Relaxed structures: Pnma NiSi(011) on Fm-3m CdF2(111)

3 cells of NiSi(011) on 8 of CdF2(111), with [01-1] along [1-21]; the film is strained by +1.6% and −0.8% in the plane and +0.1% along its normal. The learned potential PET-MAD placed the film on the substrate, for up to three pairs of terminations. DFT then relaxed up to 6 Å on each side of the interface, with the rest of the substrate held and the rest of the film rigid, and the same atoms of each slab alone.

The interface (48 Cd, 96 F, 60 Ni and 60 Si atoms), relaxed in r2SCAN+rVV10:
264
Lattice="0 6.5872 0 -15.2126 0 0 0 0 46.08" pbc="T T F"
F -15.211 0.004 6.967
F -11.408 0.004 6.967
F -7.605 0.004 6.967
F -3.802 0.004 6.967
F -13.309 3.297 6.967
F -9.506 3.297 6.967
F -5.703 3.297 6.967
F -1.9 3.297 6.967
Cd -13.307 1.1 7.746
Cd -9.504 1.1 7.746
Cd -5.701 1.1 7.746
Cd -1.898 1.1 7.746
Cd -15.209 4.394 7.746
Cd -11.406 4.394 7.746
Cd -7.603 4.394 7.746
Cd -3.799 4.394 7.746
F -15.21 2.197 8.541
F -11.407 2.197 8.541
F -7.604 2.197 8.541
F -3.801 2.197 8.541
F -13.309 5.491 8.541
F -9.506 5.491 8.541
F -5.703 5.491 8.541
F -1.899 5.491 8.541
F -13.31 1.099 10.085
F -9.507 1.099 10.085
F -5.704 1.099 10.085
F -1.901 1.099 10.085
F -11.408 4.393 10.085
F -7.605 4.393 10.085
F -3.802 4.393 10.085
F 0.001 4.393 10.085
Cd -11.409 2.196 10.847
Cd -7.606 2.196 10.847
Cd -3.803 2.196 10.847
Cd 0.001 2.196 10.847
Cd -13.31 5.489 10.847
Cd -9.507 5.489 10.847
Cd -5.704 5.489 10.847
Cd -1.901 5.489 10.847
F -11.41 0 11.63
F -7.607 0 11.63
F -3.804 0 11.63
F 0 0 11.63
F -13.311 3.293 11.63
F -9.508 3.293 11.63
F -5.705 3.293 11.63
F -1.902 3.293 11.63
F -11.409 2.196 13.169
F -7.606 2.196 13.169
F -3.803 2.196 13.169
F 0 2.196 13.169
F -13.311 5.489 13.169
F -9.508 5.489 13.169
F -5.705 5.489 13.169
F -1.902 5.489 13.169
Cd -11.409 0 13.945
Cd -7.606 0 13.945
Cd -3.803 0 13.945
Cd 0 0 13.945
Cd -13.311 3.294 13.945
Cd -9.508 3.294 13.945
Cd -5.705 3.294 13.945
Cd -1.902 3.294 13.945
F -13.311 1.098 14.722
F -9.508 1.098 14.722
F -5.705 1.098 14.722
F -1.902 1.098 14.722
F -11.409 4.391 14.722
F -7.606 4.391 14.722
F -3.803 4.391 14.722
F 0 4.391 14.722
F -11.409 0 16.274
F -7.606 0 16.274
F -3.803 0 16.274
F 0 0 16.274
F -13.311 3.294 16.274
F -9.508 3.294 16.274
F -5.705 3.294 16.274
F -1.902 3.294 16.274
Cd -13.311 1.098 17.051
Cd -9.508 1.098 17.051
Cd -5.705 1.098 17.051
Cd -1.902 1.098 17.051
Cd -11.409 4.391 17.051
Cd -7.606 4.391 17.051
Cd -3.803 4.391 17.051
Cd 0 4.391 17.051
F -11.409 2.196 17.827
F -7.606 2.196 17.827
F -3.803 2.196 17.827
F 0 2.196 17.827
F -13.311 5.489 17.827
F -9.508 5.489 17.827
F -5.705 5.489 17.827
F -1.902 5.489 17.827
F -1.989 1.03 19.41
F -13.28 1.099 19.431
F -9.488 1.109 19.415
F -5.714 1.129 19.364
F -15.129 4.324 19.408
F -11.402 4.421 19.364
F -7.627 4.402 19.414
F -3.835 4.394 19.432
Cd -15.156 2.16 20.112
Cd -11.42 2.203 20.137
Cd -7.625 2.215 20.126
Cd -9.49 5.509 20.126
Cd -5.697 5.497 20.135
Cd -1.958 5.453 20.111
Cd -3.844 2.166 20.167
Cd -13.273 5.458 20.166
F -1.85 3.218 20.805
F -0.053 6.512 20.805
F -11.338 0.02 20.981
F -7.487 0.025 20.96
F -9.627 3.318 20.957
F -5.779 3.316 20.983
F -4.036 0.07 21.158
F -13.088 3.361 21.154
F -14.947 2.08 22.395
F -2.171 5.375 22.393
F -7.832 2.223 22.514
F -3.791 2.37 22.534
F -9.285 5.516 22.514
F -13.327 5.661 22.534
F -11.389 2.014 22.898
F -5.73 5.306 22.907
Cd -1.674 3.15 23.021
Cd -0.232 6.443 23.02
Cd -7.503 0.034 23.219
Cd -9.615 3.327 23.216
Cd -5.748 3.185 23.255
Cd -11.371 6.48 23.252
Cd -3.824 0.121 23.508
Cd -13.294 3.414 23.507
F -1.726 1.154 23.934
F -0.179 4.448 23.934
F -5.993 1.267 24.141
F -11.124 4.561 24.137
F -14.09 0.67 24.636
F -9.386 0.668 24.582
F -7.737 3.962 24.582
F -3.028 3.966 24.636
Si -3.861 0.429 26.113
Si -13.259 3.722 26.114
Si -13.965 0.526 26.288
Si -8.954 0.531 26.25
Si -8.166 3.825 26.251
Si -3.155 3.821 26.287
Ni -7.3 1.83 27.022
Ni -2.251 1.802 27.007
Ni -14.869 5.095 27.008
Ni -9.82 5.123 27.023
Ni -12.328 1.82 27.064
Ni -4.792 5.114 27.064
Ni -4.694 2.44 27.165
Ni -9.752 2.472 27.186
Ni -12.426 5.734 27.166
Ni -7.368 5.766 27.185
Ni -14.799 2.419 27.317
Ni -2.322 5.713 27.317
Si -10.741 0.481 27.913
Si -5.654 0.504 27.883
Si -0.627 0.46 27.882
Si -11.466 3.798 27.884
Si -6.379 3.775 27.913
Si -1.28 3.754 27.882
Si -13.263 2.308 29.028
Si -8.239 2.291 29.001
Si -3.179 2.272 28.979
Si -13.942 5.566 28.98
Si -8.881 5.585 29.001
Si -3.858 5.602 29.029
Ni -12.31 0.339 29.708
Ni -2.175 0.335 29.734
Ni -7.244 0.35 29.698
Ni -14.945 3.629 29.734
Ni -9.876 3.644 29.698
Ni -4.81 3.633 29.708
Ni -14.866 0.913 29.98
Ni -9.793 0.9 30.044
Ni -4.734 0.909 30.049
Ni -12.386 4.203 30.05
Ni -7.327 4.194 30.044
Ni -2.255 4.207 29.98
Si -11.422 2.252 30.831
Si -6.373 2.251 30.825
Si -1.309 2.251 30.812
Si -10.747 5.545 30.827
Si -5.698 5.546 30.832
Si -0.6 5.545 30.813
Si -13.274 0.6 31.79
Si -8.203 0.6 31.79
Si -3.132 0.6 31.79
Si -13.988 3.895 31.79
Si -8.917 3.895 31.79
Si -3.846 3.895 31.79
Ni -14.935 1.929 32.56
Ni -9.864 1.929 32.56
Ni -4.793 1.929 32.56
Ni -12.327 5.223 32.564
Ni -7.256 5.223 32.564
Ni -2.185 5.223 32.564
Ni -12.401 2.505 32.905
Ni -7.33 2.505 32.905
Ni -2.259 2.505 32.905
Ni -14.861 5.794 32.908
Ni -9.79 5.794 32.908
Ni -4.719 5.794 32.908
Si -11.448 0.539 33.678
Si -6.377 0.539 33.678
Si -1.306 0.539 33.678
Si -10.743 3.831 33.68
Si -5.673 3.831 33.68
Si -0.602 3.831 33.68
Si -13.976 2.219 34.633
Si -8.905 2.219 34.633
Si -3.834 2.219 34.633
Si -13.285 5.511 34.635
Si -8.215 5.511 34.635
Si -3.144 5.511 34.635
Ni -14.925 0.271 35.409
Ni -9.854 0.271 35.409
Ni -4.784 0.271 35.409
Ni -12.336 3.565 35.413
Ni -7.265 3.565 35.413
Ni -2.194 3.565 35.413
Ni -12.414 0.828 35.736
Ni -7.343 0.828 35.736
Ni -2.272 0.828 35.736
Ni -14.848 4.12 35.736
Ni -9.777 4.12 35.736
Ni -4.706 4.12 35.736
Si -10.763 2.169 36.463
Si -5.692 2.169 36.463
Si -0.621 2.169 36.463
Si -11.428 5.465 36.463
Si -6.357 5.465 36.463
Si -1.287 5.465 36.463
Si -13.967 0.684 37.537
Si -8.896 0.684 37.537
Si -3.825 0.684 37.537
Si -13.296 3.976 37.535
Si -8.225 3.976 37.535
Si -3.154 3.976 37.535
Ni -12.298 2.022 38.215
Ni -7.227 2.022 38.215
Ni -2.156 2.022 38.215
Ni -14.963 5.317 38.211
Ni -9.892 5.317 38.211
Ni -4.821 5.317 38.211
Ni -14.899 2.644 38.447
Ni -9.828 2.644 38.447
Ni -4.757 2.644 38.447
Ni -12.364 5.94 38.449
Ni -7.293 5.94 38.449
Ni -2.222 5.94 38.449
Si -10.7 0.673 39.168
Si -5.629 0.673 39.168
Si -0.558 0.673 39.168
Si -11.489 3.969 39.161
Si -6.418 3.969 39.161
Si -1.347 3.969 39.161

The strained slab of Pnma NiSi(011) alone (60 Ni and 60 Si atoms), relaxed in r2SCAN+rVV10:
120
Lattice="0 6.5872 0 -15.2126 0 0 0 0 25.92" pbc="T T F"
Si -14.028 0.488 6.459
Si -8.957 0.488 6.459
Si -3.886 0.488 6.458
Si -13.232 3.781 6.458
Si -8.161 3.781 6.458
Si -3.09 3.781 6.458
Ni -12.365 1.82 7.23
Ni -7.294 1.82 7.23
Ni -2.223 1.82 7.23
Ni -14.896 5.113 7.23
Ni -9.825 5.113 7.23
Ni -4.754 5.113 7.23
Ni -14.834 2.448 7.454
Ni -9.763 2.448 7.454
Ni -4.692 2.448 7.454
Ni -12.426 5.741 7.454
Ni -7.355 5.741 7.454
Ni -2.284 5.741 7.454
Si -10.753 0.494 8.151
Si -5.682 0.495 8.151
Si -0.611 0.494 8.151
Si -11.436 3.788 8.151
Si -6.366 3.788 8.151
Si -1.295 3.788 8.152
Si -13.302 2.298 9.206
Si -8.231 2.298 9.206
Si -3.16 2.298 9.206
Si -13.958 5.591 9.206
Si -8.887 5.592 9.206
Si -3.816 5.592 9.206
Ni -12.317 0.347 9.945
Ni -7.246 0.347 9.945
Ni -2.175 0.347 9.945
Ni -14.944 3.64 9.945
Ni -9.873 3.64 9.945
Ni -4.802 3.64 9.945
Ni -14.869 0.914 10.273
Ni -9.798 0.914 10.273
Ni -4.727 0.914 10.273
Ni -12.391 4.208 10.274
Ni -7.32 4.208 10.274
Ni -2.249 4.208 10.274
Si -11.444 2.255 11.046
Si -6.373 2.255 11.046
Si -1.302 2.255 11.046
Si -10.746 5.549 11.048
Si -5.675 5.549 11.048
Si -0.604 5.549 11.048
Si -13.273 0.633 12.016
Si -8.202 0.633 12.016
Si -3.132 0.633 12.016
Si -13.987 3.928 12.015
Si -8.916 3.928 12.015
Si -3.846 3.928 12.015
Ni -14.934 1.961 12.785
Ni -9.863 1.961 12.785
Ni -4.792 1.961 12.785
Ni -12.326 5.255 12.79
Ni -7.255 5.255 12.79
Ni -2.185 5.255 12.79
Ni -12.4 2.537 13.13
Ni -7.33 2.537 13.13
Ni -2.259 2.537 13.13
Ni -14.861 5.827 13.134
Ni -9.79 5.827 13.134
Ni -4.719 5.827 13.134
Si -11.447 0.572 13.904
Si -6.376 0.572 13.904
Si -1.305 0.572 13.904
Si -10.743 3.864 13.905
Si -5.672 3.864 13.905
Si -0.601 3.864 13.905
Si -13.975 2.251 14.859
Si -8.904 2.251 14.859
Si -3.834 2.251 14.859
Si -13.285 5.544 14.86
Si -8.214 5.544 14.86
Si -3.143 5.544 14.86
Ni -14.925 0.304 15.634
Ni -9.854 0.304 15.634
Ni -4.783 0.304 15.634
Ni -12.335 3.597 15.638
Ni -7.264 3.597 15.638
Ni -2.193 3.597 15.638
Ni -12.413 0.861 15.961
Ni -7.343 0.861 15.961
Ni -2.272 0.861 15.961
Ni -14.847 4.153 15.962
Ni -9.776 4.153 15.962
Ni -4.706 4.153 15.962
Si -10.762 2.201 16.688
Si -5.691 2.201 16.688
Si -0.62 2.201 16.688
Si -11.428 5.497 16.688
Si -6.357 5.497 16.688
Si -1.286 5.497 16.688
Si -13.966 0.717 17.762
Si -8.895 0.717 17.762
Si -3.824 0.717 17.762
Si -13.295 4.008 17.76
Si -8.224 4.008 17.76
Si -3.154 4.008 17.76
Ni -12.297 2.054 18.44
Ni -7.226 2.054 18.44
Ni -2.155 2.054 18.44
Ni -14.962 5.349 18.436
Ni -9.892 5.349 18.436
Ni -4.821 5.349 18.436
Ni -14.898 2.677 18.673
Ni -9.827 2.677 18.673
Ni -4.756 2.677 18.673
Ni -12.363 5.973 18.675
Ni -7.293 5.973 18.675
Ni -2.222 5.973 18.675
Si -10.699 0.706 19.393
Si -5.628 0.706 19.393
Si -0.557 0.706 19.393
Si -11.488 4.002 19.387
Si -6.417 4.002 19.387
Si -1.346 4.002 19.387
